Relaxed point defects in ZrP2O7 (Pa-3)

Each is one defect in a periodic cell, named by the atoms that it adds and removes. Nearby atoms may have rearranged, and its site needn't be the most stable one. Unless it was free, the lattice is the bulk crystal's, which may come from another functional.

P in place of one O atom (O55P17Zr8, charge +3), loosely relaxed in r2SCAN:
80
Lattice="8.4691 8.4691 0 8.4691 0 -8.4691 0 8.4691 -8.4691" pbc="T T T"
O 9.152 7.873 -15.097
O 11.752 12.382 -15.033
P 9.356 7.615 -13.618
P 12.042 11.944 -13.644
O 12.467 10.532 -13.422
O 8.804 6.269 -13.175
O 10.803 7.847 -13.213
O 8.548 8.762 -12.885
O 10.659 12.149 -12.742
Zr 16.872 12.715 -12.725
O 12.985 14.798 -12.487
O 6.178 9.142 -12.257
O 14.675 12.914 -12.252
P 13.242 13.337 -12.333
O 7.947 10.95 -11.999
P 7.6 9.454 -11.844
P 10.91 11.991 -11.08
O 12.359 12.834 -11.003
O 8.89 4.66 -10.771
O 12.077 9.204 -10.845
O 9.652 13.132 -10.815
O 3.757 8.807 -10.732
O 7.926 8.978 -10.452
P 9.404 5.16 -9.439
P 3.374 9.379 -9.379
O 10.892 4.954 -9.25
P 11.872 9.373 -9.349
O 8.98 6.575 -9.154
O 3.736 10.848 -9.221
P 9.422 13.557 -9.242
O 9.07 14.992 -9.234
O 1.921 9.122 -9.039
O 10.439 9.155 -8.928
O 12.388 10.739 -8.854
O 8.221 12.696 -8.779
O 12.758 8.264 -8.69
O 10.716 13.12 -8.607
Zr 12.694 4.272 -8.489
Zr 8.497 8.483 -8.506
O 8.743 4.237 -8.324
O 4.215 8.629 -8.273
O 6.274 3.769 -8.133
Zr 4.267 4.172 -8.135
O 4.673 6.175 -8.016
O 6.563 7.827 -8.027
O 15.076 7.763 -7.991
O 7.967 1.911 -7.877
O 8.008 10.405 -7.835
O 6.045 11.979 -7.809
P 7.654 3.357 -7.653
O 13.214 6.1 -7.628
P 5.144 7.573 -7.582
P 13.635 7.555 -7.577
P 7.528 11.807 -7.593
O 9.093 7.968 -6.58
O 7.977 12.391 -6.274
O 7.788 3.693 -6.16
O 3.854 3.877 -6.244
O 13.319 8.194 -6.237
O 4.933 7.794 -6.096
P 9.397 7.555 -5.167
O 9.112 6.059 -4.951
P 3.353 3.404 -4.869
O 3.655 1.949 -4.682
O 10.793 7.906 -4.73
O 1.92 3.785 -4.649
Zr 8.266 4.322 -4.369
Zr 12.716 8.485 -4.267
O 8.395 8.262 -4.198
Zr 4.252 8.481 -4.246
O 4.232 4.181 -3.828
O 6.552 5.085 -3.778
O 6.142 9.122 -3.765
O 8.082 10.72 -3.786
O 4.62 6.624 -3.442
P 7.588 9.344 -3.384
P 5.154 5.255 -3.163
O 7.84 9.021 -1.929
O 5.198 4.897 -1.708
Zr 8.493 8.474 -0.04

P in place of one O atom (O55P17Zr8, charge -1), loosely relaxed in r2SCAN:
80
Lattice="8.4691 8.4691 0 8.4691 0 -8.4691 0 8.4691 -8.4691" pbc="T T T"
O 12.178 11.983 -15.167
O 9.131 7.836 -15.046
O 10.151 11.771 -13.698
P 11.696 11.833 -13.705
P 9.303 7.579 -13.563
O 9.03 6.133 -13.217
O 10.654 8.039 -13.06
O 12.261 10.509 -13.149
O 8.173 8.433 -12.867
Zr 8.519 12.669 -12.755
Zr 12.657 8.543 -12.676
Zr 12.733 16.833 -12.671
P 11.964 13.632 -12.63
O 15.078 13.258 -12.274
O 6.031 9.42 -12.174
O 8.109 10.776 -11.98
P 7.493 9.406 -11.813
O 5.377 6.907 -11.61
P 13.793 13.829 -11.647
O 3.414 8.902 -10.853
O 9.139 13.157 -10.836
O 8.984 4.571 -10.692
O 12.165 8.791 -10.667
O 7.785 8.843 -10.434
O 13.711 13.304 -10.195
P 3.319 9.326 -9.411
P 9.457 13.637 -9.446
P 9.317 5.044 -9.296
P 11.794 9.367 -9.319
O 3.89 10.707 -9.19
O 12.115 10.839 -9.225
O 8.958 15.045 -9.202
O 8.943 6.495 -9.064
O 10.921 13.504 -9.099
O 10.355 9.065 -8.961
O 10.76 4.762 -8.944
O 1.906 9.182 -8.885
O 4.194 8.281 -8.618
Zr 4.272 4.239 -8.503
Zr 0.004 8.449 -8.452
Zr 8.421 8.443 -8.498
O 8.712 12.685 -8.438
O 8.445 4.213 -8.277
O 12.684 8.664 -8.214
O 6.269 12.251 -8.104
O 6.097 3.395 -8.023
O 15.008 7.78 -8.038
O 13.065 6.193 -7.926
O 6.52 7.839 -7.926
O 7.941 10.395 -7.937
O 8.008 1.84 -7.678
O 4.751 6.091 -7.626
P 7.648 11.847 -7.632
P 7.492 3.246 -7.478
P 5.085 7.561 -7.538
P 13.595 7.554 -7.543
O 3.515 3.661 -6.635
O 8.987 8.072 -6.537
O 4.731 8.148 -6.188
O 7.902 12.198 -6.183
O 13.485 7.831 -6.06
O 7.544 3.696 -6.042
P 3.387 3.262 -5.179
P 9.357 7.549 -5.166
O 9.086 6.061 -5.057
O 3.747 1.819 -4.947
O 10.745 7.967 -4.78
O 2.021 3.627 -4.626
O 4.466 4.124 -4.411
Zr 8.506 12.647 -4.23
O 8.365 8.178 -4.104
O 4.663 6.532 -3.778
O 8.101 10.655 -3.753
O 6.647 4.984 -3.698
O 6.127 9.106 -3.723
P 5.166 5.143 -3.433
P 7.574 9.304 -3.336
O 4.795 4.74 -2.019
O 7.813 9.041 -1.866
Zr 4.258 4.203 -0.063

P in place of one O atom (O55P17Zr8, charge -3), loosely relaxed in r2SCAN:
80
Lattice="8.4691 8.4691 0 8.4691 0 -8.4691 0 8.4691 -8.4691" pbc="T T T"
Zr 12.757 12.716 -16.887
O 12.14 12.105 -15.077
O 9.212 8.024 -15.037
O 9.881 11.363 -14.245
P 11.338 11.607 -13.809
P 9.372 7.535 -13.615
O 9.1 6.06 -13.511
O 12.075 10.245 -13.487
O 10.718 7.878 -13.034
O 8.239 8.241 -12.772
Zr 8.674 12.583 -12.777
Zr 12.698 8.5 -12.736
Zr 12.726 16.85 -12.685
O 6.089 9.246 -12.13
O 8.143 10.661 -12.086
P 11.128 12.787 -12.144
O 13.416 15.118 -12.053
O 6.922 5.116 -12.02
P 13.762 13.544 -11.935
P 7.559 9.315 -11.819
O 3.509 8.92 -10.808
O 12.187 8.9 -10.76
O 9.286 4.684 -10.681
O 8.769 13.098 -10.558
O 7.861 8.851 -10.405
O 13.572 13.322 -10.351
P 3.314 9.438 -9.411
P 11.855 9.37 -9.369
P 9.335 13.658 -9.303
P 9.42 5.129 -9.248
O 3.836 10.837 -9.233
O 12.193 10.813 -9.151
O 9.043 15.143 -9.131
O 8.93 6.547 -9.009
O 10.428 9.043 -8.988
O 1.872 9.31 -8.978
O 10.807 13.415 -9.034
O 10.844 4.965 -8.781
Zr 12.744 12.766 -8.651
Zr 8.488 8.514 -8.476
Zr 8.495 0.065 -8.445
O 4.143 8.515 -8.443
O 12.768 8.551 -8.379
O 8.546 4.193 -8.346
O 6.147 3.567 -8.173
O 8.612 12.969 -8.056
O 15.093 7.78 -7.988
O 6.531 7.967 -8.028
O 8.119 10.502 -7.953
O 6.253 12.143 -8.018
O 4.757 6.19 -7.874
O 13.203 6.176 -7.791
O 7.903 1.893 -7.741
P 5.125 7.615 -7.598
P 7.488 3.338 -7.524
P 13.671 7.581 -7.534
P 7.641 11.867 -7.486
O 3.685 3.774 -6.614
O 9.048 8.169 -6.516
O 4.884 7.983 -6.161
O 7.49 3.8 -6.108
O 13.489 7.992 -6.104
O 7.744 12.044 -5.994
P 3.437 3.308 -5.199
P 9.352 7.547 -5.158
O 8.835 6.148 -5.075
O 3.757 1.842 -4.988
O 10.81 7.733 -4.803
O 2.029 3.616 -4.729
O 4.416 4.098 -4.247
Zr 0.095 4.247 -4.151
O 8.56 8.392 -4.072
O 6.189 9.136 -3.829
O 6.668 4.921 -3.663
O 4.718 6.523 -3.704
O 8.074 10.772 -3.53
P 5.226 5.129 -3.349
P 7.588 9.364 -3.307
O 4.853 4.794 -1.909
O 7.718 8.98 -1.85

P in place of one O atom (O55P17Zr8, charge +2, atomic moments summing to 0.6 μB), loosely relaxed in r2SCAN:
80
Lattice="8.4691 8.4691 0 8.4691 0 -8.4691 0 8.4691 -8.4691" pbc="T T T"
O 9.168 7.889 -15.129
O 11.908 12.254 -15.124
P 11.878 11.918 -13.664
P 9.366 7.629 -13.649
O 12.334 10.514 -13.349
O 8.797 6.286 -13.216
O 10.809 7.831 -13.227
O 10.478 12.203 -13.087
O 8.555 8.774 -12.921
Zr 12.72 8.514 -12.72
Zr 16.885 12.747 -12.74
O 12.932 14.779 -12.537
O 14.662 12.933 -12.4
P 13.205 13.309 -12.41
O 6.18 9.078 -12.259
O 7.906 10.932 -12.003
P 7.598 9.438 -11.861
O 12.492 12.869 -10.953
O 8.87 4.719 -10.775
O 12.111 9.124 -10.797
O 3.723 8.725 -10.737
P 11.098 11.994 -10.672
O 9.799 13.119 -10.656
O 7.951 8.94 -10.48
P 9.392 5.145 -9.417
P 3.341 9.336 -9.402
P 11.898 9.266 -9.301
O 3.79 10.779 -9.261
O 8.984 15.084 -9.316
O 10.873 4.908 -9.228
P 9.426 13.676 -9.164
O 8.983 6.557 -9.075
O 1.866 9.179 -9.095
O 10.441 9.124 -8.917
O 8.217 12.79 -8.751
O 12.667 8.058 -8.666
O 12.502 10.562 -8.743
Zr 8.478 8.487 -8.512
Zr 16.919 8.529 -8.514
O 8.703 4.189 -8.353
O 4.079 8.521 -8.27
O 10.64 13.406 -8.322
Zr 4.185 4.136 -8.205
O 6.225 3.767 -8.146
O 6.503 7.899 -8.09
O 4.722 6.124 -7.98
O 15.054 7.772 -8.002
O 8.093 10.445 -7.907
O 6.087 11.937 -7.853
O 7.907 1.917 -7.787
P 7.59 3.377 -7.624
O 13.311 5.999 -7.574
P 13.637 7.473 -7.559
P 5.117 7.553 -7.59
P 7.567 11.825 -7.621
O 8.982 8.044 -6.54
O 3.76 3.752 -6.334
O 8.007 12.367 -6.279
O 7.731 3.776 -6.152
O 13.309 8.146 -6.24
O 4.94 7.814 -6.108
P 9.353 7.608 -5.147
P 3.39 3.411 -4.885
O 9.088 6.122 -4.935
O 10.766 7.977 -4.779
O 3.684 1.964 -4.611
O 1.98 3.838 -4.573
Zr 8.433 4.282 -4.375
Zr 12.703 8.458 -4.275
O 8.408 8.3 -4.106
O 4.403 4.25 -4.035
O 6.14 9.218 -3.817
O 8.113 10.766 -3.779
O 6.711 5.099 -3.677
O 4.75 6.657 -3.484
P 7.568 9.411 -3.373
P 5.269 5.274 -3.213
O 7.746 9.129 -1.898
O 5.132 4.865 -1.773
Zr 4.254 4.211 -0.047

P in place of one O atom (O55P17Zr8, charge -2, atomic moments summing to 0.6 μB), loosely relaxed in r2SCAN:
80
Lattice="8.4691 8.4691 0 8.4691 0 -8.4691 0 8.4691 -8.4691" pbc="T T T"
Zr 8.503 8.51 -16.894
O 9.3 7.89 -15.085
O 12.188 12.147 -15.112
O 9.984 11.483 -14.071
P 11.497 11.64 -13.813
P 9.368 7.528 -13.618
O 12.14 10.249 -13.531
O 8.921 6.108 -13.374
O 10.732 7.802 -13.036
O 8.295 8.454 -12.925
Zr 4.254 8.472 -12.703
Zr 8.691 12.634 -12.745
Zr 16.896 12.678 -12.66
O 15.023 13.297 -12.273
P 11.405 12.869 -12.151
O 6.122 9.262 -12.119
O 8.132 10.751 -11.982
O 13.386 15.16 -12.028
P 7.601 9.358 -11.824
P 13.546 13.618 -11.799
O 3.492 8.973 -10.832
O 12.126 8.955 -10.79
O 8.986 4.733 -10.693
O 8.897 13.123 -10.629
O 7.97 8.771 -10.47
O 13.585 13.402 -10.254
P 3.329 9.39 -9.392
P 11.87 9.383 -9.367
P 9.336 5.07 -9.263
P 9.396 13.693 -9.347
O 12.116 10.851 -9.154
O 9.056 15.164 -9.206
O 3.953 10.735 -9.12
O 10.792 4.791 -8.962
O 1.88 9.327 -8.961
O 10.866 13.488 -9.041
O 8.947 6.493 -8.896
O 10.5 8.949 -8.884
Zr 4.263 4.278 -8.532
O 4.076 8.293 -8.532
Zr 8.503 8.486 -8.478
O 12.959 8.656 -8.482
Zr 4.289 12.716 -8.492
O 8.51 4.115 -8.33
O 6.113 3.473 -8.073
O 6.517 7.986 -8.081
O 8.103 10.506 -8.088
O 8.654 12.966 -8.144
O 6.274 12.217 -8.049
O 13.085 6.228 -7.885
O 15.135 7.668 -7.904
O 4.863 6.114 -7.731
O 7.911 1.835 -7.621
P 5.138 7.585 -7.597
P 13.666 7.583 -7.564
P 7.669 11.871 -7.58
P 7.481 3.282 -7.458
O 3.546 3.789 -6.592
O 8.97 8.212 -6.462
O 4.885 8.052 -6.19
O 7.525 3.791 -6.055
O 13.407 8.004 -6.14
O 7.833 12.004 -6.086
P 3.363 3.367 -5.151
O 8.942 6.127 -5.082
P 9.355 7.569 -5.137
O 3.696 1.903 -4.943
O 10.811 7.807 -4.804
O 1.989 3.712 -4.62
O 4.436 4.155 -4.311
Zr 4.231 8.484 -4.268
O 8.534 8.292 -3.985
O 6.18 9.115 -3.803
O 6.698 4.941 -3.678
O 4.756 6.544 -3.696
O 8.097 10.717 -3.578
P 5.252 5.141 -3.377
P 7.58 9.332 -3.28
O 4.87 4.759 -1.954
O 7.69 9.025 -1.802

P in place of one Zr atom (O56P17Zr7, charge +1), relaxed in r2SCAN:
80
Lattice="8.4691 8.4691 0 8.4691 0 -8.4691 0 8.4691 -8.4691" pbc="T T T"
O 9.153 8.009 -15.406
O 12.071 12.268 -15.012
P 9.312 7.623 -13.893
O 8.907 6.187 -13.612
P 11.824 11.823 -13.587
O 10.724 7.937 -13.439
O 12.267 10.398 -13.336
O 8.313 8.572 -13.107
O 10.4 12.076 -13.137
O 12.732 12.725 -12.685
O 15.057 13.377 -12.214
O 6.131 9.113 -12.085
O 8.013 10.789 -12.019
O 13.2 15.055 -12.04
P 7.622 9.328 -11.876
P 13.629 13.627 -11.785
O 9.117 4.86 -10.812
O 3.337 8.903 -10.752
O 12.018 8.925 -10.793
O 9.003 13.437 -10.728
O 8.113 8.752 -10.555
O 13.379 13.202 -10.356
P 9.33 5.067 -9.32
P 3.05 9.31 -9.318
P 11.875 9.316 -9.332
P 9.319 13.887 -9.314
O 12.085 10.808 -9.12
O 8.941 15.4 -9.149
O 3.506 10.722 -9.005
O 10.791 4.919 -8.929
O 1.534 9.152 -8.942
O 10.754 13.6 -8.91
O 8.758 6.389 -8.827
O 10.555 8.822 -8.756
O 8.573 3.838 -8.627
O 13.108 8.625 -8.579
Zr 8.47 8.47 -8.473
Zr 12.705 12.702 -8.472
O 3.832 8.311 -8.365
O 8.368 13.1 -8.318
O 6.386 8.114 -8.189
O 8.182 10.549 -8.117
O 6.189 3.339 -8.036
O 15.405 7.784 -8.003
O 6.15 12.019 -8.015
O 13.433 6.214 -7.937
O 8 1.537 -7.796
O 4.857 6.129 -7.826
P 7.623 3.05 -7.63
P 5.066 7.621 -7.614
P 13.89 7.627 -7.625
P 7.611 11.872 -7.625
O 3.565 3.739 -6.589
O 8.828 8.184 -6.391
O 7.938 3.502 -6.217
O 4.922 8.012 -6.153
O 13.602 8.033 -6.192
O 7.823 12.08 -6.133
P 3.311 3.311 -5.161
P 9.318 7.61 -5.069
O 3.739 1.883 -4.907
O 8.927 6.149 -4.926
O 10.809 7.823 -4.859
O 1.883 3.562 -4.733
O 4.207 4.211 -4.257
Zr 4.235 0.002 -4.238
Zr 0.003 4.234 -4.239
Zr 8.469 4.234 -4.237
Zr 4.236 8.469 -4.238
O 6.54 4.863 -3.81
O 8.626 8.368 -3.841
O 4.671 6.54 -3.612
O 6.214 9.003 -3.508
P 5.116 5.115 -3.359
O 8.032 10.753 -3.332
P 7.627 9.317 -3.054
O 4.871 4.673 -1.932
O 7.787 8.929 -1.542
Zr 4.236 4.235 -0.005
P 8.469 8.468 -0.004
